Relaxed point defects in In4As3P (P-43m)

Each is one defect in a periodic cell, named by the atoms that it adds and removes. Nearby atoms may have rearranged, and its site needn't be the most stable one. Unless it was free, the lattice is the bulk crystal's, which may come from another functional.

One interstitial As atom (As19In24P6, charge +1), relaxed in r2SCAN+rVV10:
49
Lattice="-6.0329 -6.0329 6.0329 -6.0329 6.0329 6.0329 -6.0329 0 -12.0659" pbc="T T T"
In -7.405 -1.366 -10.588
As -8.993 0.114 -9.1
In -7.653 1.548 -7.327
As -8.954 -2.891 -6.178
P -12.018 -0.009 -6.059
P -6.16 -0.05 -5.945
As -9.173 3.113 -5.918
In -10.685 -4.614 -5.538
In -13.438 -1.576 -4.629
In -10.627 1.465 -4.505
In -4.731 1.498 -4.521
In -7.555 -1.519 -4.378
As -11.246 -5.224 -3.157
As -14.959 -0.074 -3.066
As -3.156 -0.024 -3.114
As -9.099 0.013 -2.952
As -12.017 3.08 -3.004
As -6.045 -3.057 -2.913
As -12.071 -2.944 -2.753
In -13.489 1.496 -1.557
In -7.538 1.495 -1.46
In -4.512 -1.519 -1.446
In -10.531 -1.403 -1.292
In -7.471 -4.448 -1.24
In -10.592 4.426 -1.232
P -6.047 -0.034 -0.05
P -12.119 0.063 0.067
As -9.097 -2.993 0.174
As -9.039 2.904 0.153
In -4.558 1.437 1.383
In -13.658 -1.355 1.542
In -7.483 -1.437 1.532
In -7.523 4.55 1.518
In -10.609 1.426 1.614
As -6.052 2.903 2.925
As -5.964 -3.011 2.975
As -12.168 -2.933 3.053
As -9.032 -0.021 3.101
As -15.033 -0.009 3.398
In -7.672 -4.486 4.298
In -4.503 4.414 4.33
In -4.509 -1.381 4.425
In -10.599 -1.482 4.587
In -7.516 1.504 4.597
P -6.248 5.851 5.518
As -9.033 -3.043 5.996
P -12.032 -0.014 6.119
As -8.986 3.053 6.102
In -10.486 1.452 7.525

One interstitial As atom (As19In24P6, charge -1), loosely relaxed in r2SCAN+rVV10:
49
Lattice="-6.0329 -6.0329 6.0329 -6.0329 6.0329 6.0329 -6.0329 0 -12.0659" pbc="T T T"
As -8.996 0.039 -9.091
In -10.506 -1.416 -7.518
In -7.462 1.435 -7.491
P -5.982 -0.045 -6.069
As -9.025 2.951 -6.065
As -8.962 -2.921 -6.019
P -12.032 -0.012 -6.015
As -11.131 5.539 -5.115
In -4.601 1.518 -4.619
In -13.555 -1.424 -4.519
In -7.435 -1.446 -4.501
In -10.564 1.484 -4.524
In -13.524 4.494 -4.465
In -10.416 -4.243 -4.32
As -3.058 0.086 -3.115
As -9.019 0.007 -2.995
As -6.05 3.022 -3.021
As -12.097 -2.894 -2.9
As -15.065 0.031 -2.944
As -12.076 2.893 -2.907
In -4.394 -1.495 -1.5
In -7.478 1.48 -1.468
In -10.527 4.523 -1.525
In -10.551 -1.413 -1.41
In -13.507 1.407 -1.333
P -5.988 -0.065 -0.084
As -9.014 -2.985 0.026
As -9.033 2.986 0.012
P -12.054 -0.048 0.14
In -4.531 1.402 1.37
In -13.654 -1.483 1.54
In -7.483 -1.433 1.481
In -10.564 1.49 1.526
In -7.534 4.514 1.542
As -6.008 2.864 2.914
As -5.949 -2.924 2.983
As -9.026 0 3.043
As -12.002 3.028 3.068
As -14.96 0.103 3.179
In -7.557 -4.364 4.414
In -4.539 4.457 4.416
In -10.584 -1.483 4.547
In -7.485 1.472 4.578
In -13.41 1.514 4.692
P -6.785 5.502 5.203
As -9.038 -2.973 6.051
P -12.031 -0.068 6.122
As -9.04 2.937 6.096
In -10.58 1.434 7.551

One interstitial As atom (As19In24P6, charge -3), loosely relaxed in r2SCAN+rVV10:
49
Lattice="-6.0329 -6.0329 6.0329 -6.0329 6.0329 6.0329 -6.0329 0 -12.0659" pbc="T T T"
P -6.032 -0.017 -12.008
In -7.496 -1.435 -10.406
In -7.515 1.516 -7.475
In -10.62 4.515 -7.43
As -9.322 -2.742 -6.394
P -6.07 0.007 -5.974
As -9.014 3.063 -5.957
In -10.355 -4.523 -4.746
In -7.477 -1.705 -4.651
In -13.565 -1.433 -4.462
In -10.573 1.511 -4.489
In -4.598 1.504 -4.491
As -12.076 -3.217 -3.223
As -8.957 -0.094 -3.141
As -6.121 3.065 -3.007
As -15.111 0.006 -2.894
As -3.08 0.047 -2.883
As -12.053 3.007 -2.902
As -5.789 -2.805 -2.742
In -10.316 -1.92 -1.82
In -7.632 1.503 -1.496
In -13.362 1.309 -1.373
In -10.591 4.578 -1.377
In -4.617 -1.262 -1.137
P -11.66 -0.491 -0.384
As -8.951 -3.206 -0.009
As -9.118 2.986 0.094
P -6.168 0.21 0.184
As -13.349 1.641 1.188
In -10.765 1.347 1.349
In -13.408 -1.266 1.355
In -7.708 -1.429 1.457
In -4.573 1.628 1.583
In -7.623 4.585 1.561
As -6.182 -2.924 2.982
As -15.104 -0.046 3.107
As -9.213 0.032 3.059
As -3.111 0.079 3.078
As -6.133 3.069 3.107
In -4.924 -1.22 4.539
In -13.354 1.47 4.495
In -7.486 -4.535 4.601
In -10.637 -1.532 4.616
In -7.763 1.623 4.577
As -9.031 -2.984 6.077
P -12.05 -0.038 6.146
P -6.258 0.233 6.11
As -9.099 3.143 6.228
In -10.613 1.519 7.642

One interstitial As atom (As19In24P6, charge +2, atomic moments summing to 0.5 μB), loosely relaxed in r2SCAN+rVV10:
49
Lattice="-6.0329 -6.0329 6.0329 -6.0329 6.0329 6.0329 -6.0329 0 -12.0659" pbc="T T T"
As -9.019 -0.001 -9.064
In -7.525 1.495 -7.526
As -9.1 -3.002 -6.096
P -5.993 0.046 -6.069
As -9.056 2.992 -6.039
In -10.674 -4.597 -4.553
In -7.509 -1.264 -4.555
In -10.583 1.484 -4.555
In -4.531 1.489 -4.535
As -12.086 -3.023 -3.032
As -9.099 0.017 -2.964
As -2.997 -0.001 -3.032
As -12.062 3.023 -3.044
As -6.022 2.992 -3.008
In -13.542 1.433 -1.643
In -10.56 -1.582 -1.493
In -7.512 1.491 -1.482
In -10.605 4.508 -1.468
In -4.46 -1.331 -1.355
As -9.024 -3.035 0.021
P -12.051 -0.024 -0.014
P -6.07 0.023 0.041
As -9.023 3.033 -0.007
As -13.452 1.854 1.392
In -13.545 -1.56 1.482
In -7.509 -1.499 1.509
In -10.421 1.437 1.477
In -4.547 1.487 1.504
In -7.498 4.521 1.512
As -6.022 -3.034 3.034
As -15.085 -0.027 3.02
As -6.037 2.987 3.035
As -9.037 -0.068 3.076
As -12.002 3.031 3.076
In -4.668 -1.334 4.458
In -7.537 1.488 4.549
In -7.519 -4.556 4.557
In -10.599 -1.527 4.585
In -13.537 1.425 4.641
In -4.566 4.513 4.561
As -9.052 -3.05 6.036
As -9.08 2.997 6.035
P -6.059 5.993 6.006
P -12.046 -0.042 6.076
P -6.069 0.022 6.062
In -7.534 -1.507 7.496
In -10.587 1.472 7.53
In -7.53 4.53 7.494
As -9.092 -0.065 9.023

One interstitial As atom (As19In24P6, charge -2, atomic moments summing to 0.6 μB), loosely relaxed in r2SCAN+rVV10:
49
Lattice="-6.0329 -6.0329 6.0329 -6.0329 6.0329 6.0329 -6.0329 0 -12.0659" pbc="T T T"
P -6.061 -0.014 -12.013
In -7.528 -1.453 -10.449
In -7.531 1.501 -7.5
In -10.629 4.531 -7.425
As -9.288 -2.807 -6.339
P -6.063 0.025 -5.994
As -9.032 3.036 -5.985
In -10.428 -4.535 -4.718
In -7.476 -1.643 -4.649
In -13.582 -1.449 -4.479
In -10.575 1.508 -4.498
In -4.582 1.493 -4.491
As -12.082 -3.176 -3.18
As -8.99 -0.091 -3.107
As -6.091 3.032 -2.981
As -15.118 -0.007 -2.91
As -3.085 0.024 -2.894
As -12.038 3.036 -2.943
As -5.828 -2.828 -2.778
In -10.363 -1.869 -1.749
In -13.374 1.349 -1.464
In -7.617 1.49 -1.491
In -10.585 4.612 -1.418
In -4.655 -1.258 -1.161
P -11.727 -0.433 -0.278
As -8.963 -3.181 0.004
As -9.09 3.031 0.043
P -6.175 0.203 0.199
As -13.234 1.648 1.09
In -13.433 -1.387 1.392
In -10.658 1.421 1.383
In -7.666 -1.452 1.491
In -4.572 1.614 1.593
In -7.604 4.582 1.562
As -6.143 -2.933 3.027
As -15.07 -0.027 3.046
As -9.187 0.015 3.068
As -3.114 0.048 3.076
As -6.122 3.068 3.11
In -13.382 1.467 4.508
In -7.511 -4.539 4.589
In -10.642 -1.516 4.63
In -4.885 -1.228 4.601
In -7.739 1.612 4.577
As -9.047 -2.998 6.075
P -12.059 -0.02 6.146
P -6.258 0.223 6.127
As -9.129 3.128 6.183
In -10.611 1.521 7.638

One interstitial In atom (As18In25P6, charge +3), relaxed in r2SCAN+rVV10:
49
Lattice="-6.0329 -6.0329 6.0329 -6.0329 6.0329 6.0329 -6.0329 0 -12.0659" pbc="T T T"
In -7.563 1.46 -7.554
As -9.087 -3.016 -6.081
P -6.036 0.039 -6.07
As -9.105 2.976 -6.099
In -10.782 -4.567 -4.569
In -7.536 -1.338 -4.556
In -10.597 1.457 -4.601
In -4.549 1.46 -4.549
As -3.021 -0.027 -3.058
As -12.047 3.042 -3.103
As -12.139 -2.998 -3.014
As -9.085 0.046 -3
As -5.989 2.978 -2.996
In -13.566 1.477 -1.702
In -10.536 -1.559 -1.562
In -7.479 1.46 -1.493
In -4.46 -1.396 -1.39
In -10.69 4.449 -1.397
In -7.527 -4.564 -1.333
As -9.08 -3 0.035
P -12.081 -0.002 -0.005
P -6.052 -0.016 0.011
As -8.984 3.038 -0.049
In -1.531 -1.499 1.436
In -13.567 -1.706 1.473
In -7.494 -1.509 1.489
In -13.591 1.494 1.495
In -10.378 1.464 1.466
In -4.56 1.477 1.475
In -7.488 4.53 1.501
As -6.053 -3.076 3.005
As -9.008 -0.052 3.039
As -15.122 -0.049 3.012
As -3.025 -0.027 2.985
As -12.033 3.016 3.01
As -6.026 2.994 3.008
In -4.679 -1.403 4.437
In -7.57 -4.557 4.531
In -7.504 1.484 4.527
In -4.588 4.552 4.531
In -10.579 -1.484 4.554
As -9.08 -3.043 6.014
P -12.055 -0.037 6.046
P -6.065 -0.014 6.033
As -9.062 2.963 6.013
P -6.1 6.002 5.983
In -7.56 -1.505 7.462
In -10.593 1.469 7.502
As -9.094 -0.055 9

One interstitial In atom (As18In25P6, charge +1), relaxed in r2SCAN+rVV10:
49
Lattice="-6.0329 -6.0329 6.0329 -6.0329 6.0329 6.0329 -6.0329 0 -12.0659" pbc="T T T"
As -9.036 -0.026 -9.049
In -7.527 1.552 -7.595
P -5.89 0.181 -6.194
As -9.086 -2.969 -5.987
As -9.029 3.007 -6.015
In -10.796 -4.738 -4.764
In -7.312 -1.269 -4.754
In -13.532 -1.452 -4.565
In -10.579 1.475 -4.543
As -3.048 -0.022 -3.061
As -12.016 -2.975 -3.049
In -9.049 -3.008 -3.016
As -6.084 -2.976 -2.984
As -15.05 -0.023 -2.967
As -9.046 -0.032 -3.015
As -12.064 3.017 -3.015
As -6.033 3.016 -3.016
In -4.567 -1.456 -1.465
In -7.518 1.477 -1.484
In -13.598 1.561 -1.465
In -10.545 4.552 -1.527
In -10.779 -1.273 -1.277
As -9.008 -2.969 -0.04
P -6.023 0.026 0
As -9.064 3.01 -0.011
P -12.201 0.179 0.161
In -10.529 -4.471 1.469
In -13.579 -1.478 1.528
In -7.481 -1.451 1.479
In -4.523 1.455 1.48
In -7.53 4.46 1.54
In -10.568 1.551 1.565
As -6.034 -3.024 3.019
As -9.061 -0.026 3.021
As -15.083 0.069 3.016
As -6.032 2.926 3.021
In -7.549 -4.58 4.487
In -4.53 4.457 4.502
In -10.515 -1.569 4.56
In -4.581 -1.454 4.559
In -7.543 1.456 4.561
In -13.335 1.292 4.766
P -6.176 5.841 5.874
P -6.04 0.026 6.036
As -9.112 2.968 6.016
As -8.988 -3.066 6.058
P -11.919 -0.191 6.195
In -7.581 4.466 7.51
In -10.55 1.453 7.586

One interstitial In atom (As18In25P6, charge +2, atomic moments summing to 0.6 μB), relaxed in r2SCAN+rVV10:
49
Lattice="-6.0329 -6.0329 6.0329 -6.0329 6.0329 6.0329 -6.0329 0 -12.0659" pbc="T T T"
As -9.039 -0.024 -9.044
In -7.541 1.532 -7.571
P -5.911 0.144 -6.171
As -9.082 -2.984 -5.987
As -9.039 3.009 -6.01
In -10.786 -4.731 -4.746
In -7.333 -1.289 -4.735
In -10.595 1.466 -4.56
As -3.044 -0.018 -3.056
As -12.02 -2.985 -3.039
In -9.049 -3.011 -3.014
As -6.076 -2.987 -2.992
As -15.052 -0.019 -2.973
As -9.048 -0.034 -3.015
As -12.059 3.015 -3.022
As -6.037 3.014 -3.008
In -4.563 -1.449 -1.46
In -13.581 1.541 -1.479
In -7.502 1.466 -1.469
In -10.555 4.541 -1.519
In -10.762 -1.29 -1.295
As -9.014 -2.982 -0.042
P -6.015 0.023 0.01
As -9.056 3.01 -0.018
P -12.184 0.143 0.14
In -10.547 -4.492 1.483
In -13.572 -1.49 1.522
In -7.475 -1.448 1.479
In -10.555 1.532 1.541
In -4.527 1.467 1.492
In -7.532 4.475 1.53
As -6.033 -3.022 3.018
As -9.058 -0.024 3.015
As -15.08 0.068 3.018
As -6.032 2.952 3.02
In -7.555 -4.557 4.493
In -7.539 1.468 4.547
In -4.529 4.473 4.509
In -10.517 -1.557 4.555
In -4.587 -1.45 4.558
In -13.343 1.304 4.751
P -6.163 5.876 5.894
P -6.048 0.024 6.026
As -9.097 2.98 6.008
As -9.001 -3.054 6.064
P -11.932 -0.157 6.174
In -7.501 -1.447 7.495
In -7.578 4.478 7.515
In -10.542 1.475 7.579

In in place of one P atom (As18In25P5, charge -2), relaxed in r2SCAN+rVV10:
48
Lattice="-6.0329 -6.0329 6.0329 -6.0329 6.0329 6.0329 -6.0329 0 -12.0659" pbc="T T T"
In -7.487 1.449 -7.579
In -10.592 -1.472 -7.505
P -5.992 0.002 -6.087
As -8.988 2.945 -6.062
As -9.01 -2.955 -6.008
In -7.471 -1.434 -4.575
In -10.583 1.502 -4.557
In -4.56 1.499 -4.601
In -10.539 -4.473 -4.487
In -13.582 4.458 -4.509
As -3.057 0.024 -3.074
As -6.041 -3.001 -3.011
As -12.043 -2.937 -2.969
As -15.048 -0.032 -3.029
As -9.043 0.005 -3.026
As -12.09 2.932 -2.951
In -4.507 -1.501 -1.501
In -7.508 1.498 -1.518
In -10.565 4.521 -1.519
In -10.601 -1.413 -1.445
In -13.583 1.444 -1.426
P -6.013 0.009 -0.081
As -9.049 -2.963 -0.004
As -9.047 2.995 -0.006
P -12.082 0.008 0.072
In -7.493 -1.413 1.436
In -4.512 1.446 1.415
In -13.588 -1.499 1.493
In -10.587 1.501 1.508
In -7.53 4.522 1.508
As -6.005 2.935 2.941
As -12.055 -3.002 3.001
As -6.05 -2.936 2.957
As -9.053 0.005 3.014
As -3.047 -0.032 3.018
As -15.038 0.026 3.065
In -7.555 -4.474 4.477
In -7.512 1.501 4.545
In -4.512 4.459 4.5
In -10.625 -1.433 4.565
In -13.537 1.501 4.594
In -6.03 -6.029 6.028
As -9.084 -2.954 5.995
P -6.031 0.012 6.027
P -12.103 0.004 6.077
As -9.106 2.942 6.051
In -7.501 -1.47 7.494
In -10.608 1.449 7.571

In in place of one P atom (As18In25P5, charge -1, atomic moments summing to 0.6 μB), relaxed in r2SCAN+rVV10:
48
Lattice="-6.0329 -6.0329 6.0329 -6.0329 6.0329 6.0329 -6.0329 0 -12.0659" pbc="T T T"
In -7.515 1.474 -7.553
P -6.041 -0.011 -6.085
As -9.017 3.012 -6.065
In -12.052 -6.013 -6.042
As -9.033 -3.015 -6.005
In -7.508 -1.459 -4.568
In -10.592 1.524 -4.577
In -4.598 1.508 -4.63
In -10.453 -4.561 -4.393
As -14.957 0.006 -3.106
As -3.122 -0.026 -3.144
As -12.028 -2.989 -2.984
As -6.05 -3.011 -3.016
As -9.062 0.021 -3.047
As -12.085 3.003 -2.997
In -4.543 -1.495 -1.501
In -10.589 -1.423 -1.466
In -13.539 1.475 -1.451
In -7.515 1.485 -1.52
In -10.573 4.522 -1.488
P -6.031 0.003 -0.053
As -9.05 -2.971 -0.003
P -12.066 0.012 0.046
As -9.047 2.981 -0.006
In -4.558 1.475 1.435
In -13.556 -1.493 1.491
In -7.503 -1.437 1.466
In -10.578 1.489 1.515
In -7.522 4.521 1.477
In -1.607 -1.465 1.602
As -12.05 -3.009 3.008
As -6.063 -3.003 2.983
As -9.031 0.018 3.037
As -6.009 3 2.98
As -14.976 -0.023 3.132
As -3.132 0.012 3.088
In -7.656 -4.57 4.396
In -10.592 -1.454 4.559
In -4.595 -1.526 4.59
In -13.503 1.508 4.623
In -7.501 1.525 4.564
As -9.064 -3.009 5.993
P -6.027 0.013 6.022
P -12.056 -0.006 6.077
As -9.078 3.012 6.052
In -7.457 -1.525 7.458
In -10.574 1.472 7.546
In -10.456 -1.468 10.446

In in place of one As atom (As17In25P6, charge -2), loosely relaxed in r2SCAN+rVV10:
48
Lattice="-6.0329 -6.0329 6.0329 -6.0329 6.0329 6.0329 -6.0329 0 -12.0659" pbc="T T T"
In -10.595 -1.509 -7.48
In -7.495 1.416 -7.495
As -9.037 -3.052 -6.037
P -6.049 -0.086 -5.969
As -9.063 2.98 -6.039
In -10.605 -4.606 -4.573
In -4.538 1.456 -4.581
In -7.558 -1.522 -4.503
In -10.587 1.492 -4.547
In -12.07 -3.014 -3.016
As -6.054 -3.017 -2.957
As -9.028 0.04 -2.99
As -3.016 -0.022 -3.023
As -12.065 3.019 -3.021
In -4.555 -1.476 -1.469
In -13.544 1.493 -1.494
In -7.478 1.509 -1.506
In -10.582 4.559 -1.489
In -10.596 -1.437 -1.448
As -9.026 -2.996 0.029
P -6.034 0.005 0.006
As -9.039 3.015 -0.01
P -12.053 0.071 0.051
In -13.536 -1.51 1.435
In -7.511 -1.48 1.51
In -1.479 -1.476 1.476
In -10.595 1.541 1.515
In -4.505 1.464 1.466
In -7.509 4.554 1.46
As -6.01 3.017 2.95
As -12.037 -3.018 2.971
As -15.047 -0.055 2.987
As -3.051 -0.058 3.032
As -9.049 0.037 3.011
As -6.064 -3.017 3.052
In -10.589 -1.478 4.512
In -7.501 1.539 4.51
In -7.526 -4.582 4.571
In -13.59 1.462 4.559
As -9.073 -2.997 5.989
P -12.063 0.005 6.02
P -6.044 0.069 5.973
As -9.057 3.016 6.031
P -6.012 5.951 5.962
In -7.503 -1.443 7.469
In -10.618 1.513 7.531
As -9.066 0.041 9.009
In -10.538 -1.518 10.526

In in place of one As atom (As17In25P6, charge -1, atomic moments summing to 0.6 μB), relaxed in r2SCAN+rVV10:
48
Lattice="-6.0329 -6.0329 6.0329 -6.0329 6.0329 6.0329 -6.0329 0 -12.0659" pbc="T T T"
As -9.022 -0.026 -9.041
In -7.428 1.366 -7.42
As -9.091 -3.047 -6.034
As -9.01 2.983 -6.039
P -6.03 -0.132 -5.919
In -10.672 -4.667 -4.648
In -10.563 1.512 -4.55
In -4.538 1.458 -4.563
In -7.589 -1.552 -4.486
In -12.067 -3.023 -3.022
As -6.055 -3.018 -2.952
As -9.06 0.019 -2.982
As -3.014 -0.019 -3.022
As -12.066 3.013 -3.021
In -4.556 -1.472 -1.469
In -13.572 1.515 -1.491
In -7.482 1.49 -1.497
In -10.579 4.534 -1.476
In -10.669 -1.354 -1.384
As -9.075 -2.989 -0.003
P -6.019 0.007 0.012
As -9.029 3.004 -0.004
P -12.109 0.112 0.097
In -13.552 -1.493 1.489
In -7.518 -1.484 1.485
In -10.58 1.546 1.531
In -4.492 1.468 1.471
In -7.506 4.559 1.458
As -6.009 3.013 2.939
As -12.038 -3.019 2.994
As -6.059 -3.019 3.03
As -15.104 -0.026 2.997
As -9.05 0.014 3.011
In -10.58 -1.486 4.541
In -4.546 -1.491 4.535
In -7.52 1.548 4.49
In -7.526 -4.575 4.556
In -13.602 1.47 4.551
P -5.991 0.116 5.922
P -6.031 5.902 5.909
As -9.02 -2.986 6.028
P -12.078 0.007 6.01
As -9.07 3.006 6.027
In -7.426 -1.349 7.412
In -10.618 1.491 7.52
In -7.514 4.533 7.497
As -9.041 0.021 9.002
In -10.509 -1.553 10.508

As in place of one In atom (As37In47P12, charge +2), relaxed in r2SCAN+rVV10:
96
Lattice="6.0329 12.0659 6.0329 6.0329 6.0329 -12.0659 -6.0329 12.0659 -6.0329" pbc="T T T"
In 1.424 16.599 -13.542
As -3.007 15.073 -12.068
As 3.015 15.099 -12.074
P -0.001 18.078 -12.034
As 3.014 21.094 -12.042
In 4.54 10.58 -10.651
In 1.477 13.541 -10.583
In -1.496 16.591 -10.564
In 4.551 16.616 -10.573
In 1.481 19.567 -10.555
In 4.56 22.641 -10.572
As 6.088 8.959 -9.131
As 3.05 12.04 -9.053
As 3.015 24.113 -9.053
As -0.012 15.067 -9.007
As 6.042 15.084 -9.045
As 3.012 18.08 -9.034
As -0.002 21.096 -9.037
As 6.027 21.094 -9.04
As 6.038 27.107 -9.041
In 4.546 7.438 -7.508
In 1.503 10.557 -7.53
In 7.579 10.565 -7.525
In -1.473 13.47 -7.521
In 4.565 13.545 -7.521
In 1.486 16.609 -7.492
In 7.52 16.62 -7.508
In 4.542 19.571 -7.505
In 1.485 22.637 -7.514
In 7.503 22.645 -7.526
In 4.537 25.586 -7.508
P 6.053 12.033 -6.066
As 3.059 9.034 -6.046
P 0.034 12.045 -6.034
As -3.098 14.992 -5.977
As 3.029 15.064 -6.035
As 9.087 15.111 -6.03
P -0.033 18.066 -6.013
P 6.03 18.088 -6.028
As 2.998 21.09 -6.025
As 9.026 21.102 -6.032
P 6.031 24.115 -6.024
P -5.924 12.156 -5.923
In 1.485 7.507 -4.557
In -1.473 10.564 -4.611
In 1.513 13.534 -4.552
In 7.542 13.542 -4.569
In 4.55 22.617 -4.56
In 4.574 10.576 -4.548
As -4.541 13.544 -4.543
In -1.491 16.598 -4.486
In 4.552 16.604 -4.548
In 10.592 16.612 -4.475
In 1.464 19.576 -4.524
In 7.493 19.576 -4.547
As -3.084 12.106 -3.087
As 3.013 6.006 -2.981
As -0.007 9.064 -3.017
As 3.032 12.046 -3.02
As 0.025 15.061 -3.019
As 6.04 15.057 -3.034
As 3.013 18.08 -3.017
As 9.025 18.09 -3.013
As 0.002 21.144 -2.978
As 6.03 21.105 -3.006
As 3.02 24.123 -3.039
In 1.415 4.547 -1.493
In -1.495 7.524 -1.495
In 4.545 7.513 -1.468
In 1.494 10.583 -1.482
In 4.561 13.538 -1.491
In -1.476 13.593 -1.478
In 1.494 16.608 -1.473
In 7.505 16.584 -1.483
In -1.465 19.588 -1.465
In 4.558 19.552 -1.495
In 1.556 22.646 -1.472
P -0.003 6.049 -0.003
As 3.021 9.051 0.01
P -0.01 12.054 -0.01
P 6.038 12.055 -0.002
As 3.025 15.061 -0.005
P 0.002 18.081 0.003
P 6.041 18.081 0
As 3.024 21.074 0.005
In 1.483 7.53 1.482
In 4.558 10.588 1.488
In 7.519 13.543 1.461
In 1.49 13.552 1.49
In 4.54 16.611 1.472
In 1.487 19.549 1.487
As 3.021 6.052 3.021
As 3.044 12.06 3.045
As 6.034 15.068 2.995
As 3.023 18.081 3.025
In 4.563 13.594 4.564

P in place of one In atom (As36In47P13, charge +2), relaxed in r2SCAN+rVV10:
96
Lattice="6.0329 12.0659 6.0329 6.0329 6.0329 -12.0659 -6.0329 12.0659 -6.0329" pbc="T T T"
P 0.173 18.269 -17.922
As 3.024 12.053 -15.071
In 4.538 13.565 -13.558
In 1.425 16.621 -13.559
In 4.568 25.629 -13.527
P 6.032 12.09 -12.064
As -3.007 15.082 -12.064
As 3.008 15.113 -12.08
P 6.014 18.093 -12.082
P 6.033 24.116 -12.063
P 0 18.079 -12.029
As 3.012 21.093 -12.04
In 4.561 10.57 -10.647
In 1.477 13.546 -10.577
In 7.517 13.574 -10.58
In -1.494 16.594 -10.554
In 4.55 16.62 -10.571
In 7.519 19.589 -10.577
In 4.557 22.643 -10.573
In 7.518 25.582 -10.577
In 1.48 19.569 -10.549
As 6.152 8.9 -9.193
As 3.061 12.036 -9.056
As 3.014 24.117 -9.052
As -0.004 9.048 -9.034
As 9.053 12.092 -9.042
As -0.022 15.064 -8.989
As 6.044 15.093 -9.041
As 3.008 18.08 -9.03
As 9.084 18.108 -9.01
As -0.005 21.097 -9.032
As 6.023 21.097 -9.037
As 6.039 27.111 -9.04
In 4.568 7.438 -7.523
In 7.582 10.55 -7.542
In 1.51 10.561 -7.525
In -1.49 13.471 -7.496
In 4.569 13.547 -7.521
In 1.48 16.614 -7.484
In 7.524 16.63 -7.504
In 4.535 19.574 -7.501
In 10.598 19.655 -7.493
In 1.482 22.641 -7.513
In 7.497 22.653 -7.525
In 4.533 25.594 -7.506
As 3.075 9.031 -6.052
P 6.063 12.03 -6.076
P 0.035 12.047 -6.03
As 3.031 15.065 -6.035
As 9.103 15.133 -6.025
P -0.045 18.063 -6
P 6.028 18.094 -6.025
As 2.989 21.091 -6.02
As 9.019 21.114 -6.023
P 6.026 24.122 -6.021
As -3.161 14.931 -5.909
In 1.489 7.512 -4.554
In -1.492 10.586 -4.607
In 4.581 10.58 -4.55
P -4.556 13.54 -4.555
In 1.516 13.537 -4.551
In 7.551 13.547 -4.578
In 4.545 22.62 -4.558
In -1.509 16.584 -4.48
In 4.55 16.608 -4.548
In 10.615 16.64 -4.469
In 1.453 19.581 -4.511
In 7.487 19.581 -4.544
As -3.155 12.177 -3.154
As 3.007 6.002 -2.967
As -0.015 9.078 -3.021
As 3.034 12.046 -3.022
As 0.025 15.06 -3.017
As 6.042 15.058 -3.04
As 3.011 18.084 -3.014
As 9.024 18.098 -3.012
As 0.004 21.166 -2.959
As 3.018 24.131 -3.037
In 1.417 4.535 -1.469
In 4.543 7.514 -1.461
In 1.492 10.587 -1.481
In 4.562 13.541 -1.494
In -1.495 13.592 -1.494
In 1.492 16.61 -1.471
In 7.504 16.586 -1.485
In 4.556 19.559 -1.494
In 1.56 22.673 -1.447
As 3.022 9.061 0.015
P 6.037 12.061 -0.001
As 3.026 15.064 -0.005
P 6.042 18.088 -0.002
As 3.022 21.078 0.011
In 4.558 10.598 1.496
In 7.517 13.548 1.459
In 4.539 16.62 1.469
As 6.037 15.079 2.993

One As vacancy (As35In48P12, charge +3), relaxed in r2SCAN+rVV10:
95
Lattice="6.0329 12.0659 6.0329 6.0329 6.0329 -12.0659 -6.0329 12.0659 -6.0329" pbc="T T T"
As 3.029 18.086 -15.028
In 1.466 16.56 -13.554
P 0.007 12.064 -12.06
As -3.008 15.088 -12.075
As 3.029 15.083 -12.054
P 0.044 18.061 -12.019
As 3.036 21.063 -12.035
In 4.261 10.887 -10.891
In 1.471 13.562 -10.592
In 7.495 13.618 -10.581
In 4.547 16.644 -10.588
In 4.576 22.667 -10.554
In -1.492 16.566 -10.543
In 1.47 19.593 -10.516
As -3.024 12.075 -9.045
As 3.014 12.086 -8.988
As 0.027 15.078 -9.018
As 6.037 15.13 -9.046
As 3.026 18.1 -9.036
As 0.007 21.114 -9.002
As 6.035 21.098 -9.046
As 3.018 24.127 -9.043
As 6.037 27.112 -9.047
In 1.425 10.569 -7.528
In -1.471 13.536 -7.528
In 4.573 13.619 -7.517
In 1.501 16.632 -7.496
In 7.527 16.644 -7.505
In 4.547 19.593 -7.502
In 1.496 22.663 -7.493
In 7.494 22.666 -7.543
In 4.546 25.605 -7.507
In 4.276 7.219 -7.219
In 7.806 10.89 -7.205
As -3.008 15.139 -6.05
As 9.035 21.062 -6.061
P 0.009 6.046 -6.04
As -3.023 9.055 -6.027
As 3.019 9.107 -6.014
P 0 12.068 -6.019
P 5.994 12.108 -5.987
As 3.023 15.089 -6.02
As 9.043 15.078 -6.042
P 0.004 18.099 -6.025
P 6.036 18.107 -6.028
As 3.02 21.12 -6.028
In -4.273 13.25 -4.852
In -1.47 10.562 -4.556
In 1.504 13.542 -4.554
In 1.496 19.585 -4.557
In 4.532 22.67 -4.557
In 1.471 7.513 -4.541
In 4.574 10.581 -4.478
In 7.535 13.591 -4.5
In -1.423 16.599 -4.53
In 4.546 16.639 -4.547
In 10.603 16.555 -4.546
In 7.457 19.612 -4.529
As 9.044 18.086 -3.073
As 3.032 6.043 -3.021
As 0.03 9.073 -3.009
As 3.026 12.077 -3.004
As 0.049 15.082 -3.014
As 6.013 15.096 -3.011
As 3.017 18.109 -3.015
As -0.019 21.099 -3.043
As 5.988 21.125 -3.01
In 1.467 4.548 -1.554
In 4.547 7.512 -1.464
In -1.5 7.556 -1.529
In 1.503 10.606 -1.466
In -1.423 13.574 -1.497
In 4.553 13.557 -1.465
In 1.505 16.635 -1.475
In 7.498 16.604 -1.479
In -1.467 19.593 -1.474
In 4.531 19.582 -1.471
In 1.49 22.603 -1.533
P 0.043 6.073 -0.043
As 3.024 9.054 0.003
P 0.006 12.074 0.003
P 6.036 12.071 0.002
As 3.02 15.09 0.001
P -0.001 18.093 -0.002
In 4.55 10.6 1.476
In 7.53 13.55 1.461
In 1.495 13.564 1.477
In 4.547 16.632 1.46
In 1.49 19.572 1.473
As 3.02 6.051 2.959
As 3.014 12.067 3.009
As 6.038 15.089 2.971
As 3.022 18.095 3.012
In 4.57 13.562 4.478
P 5.99 12.027 5.988
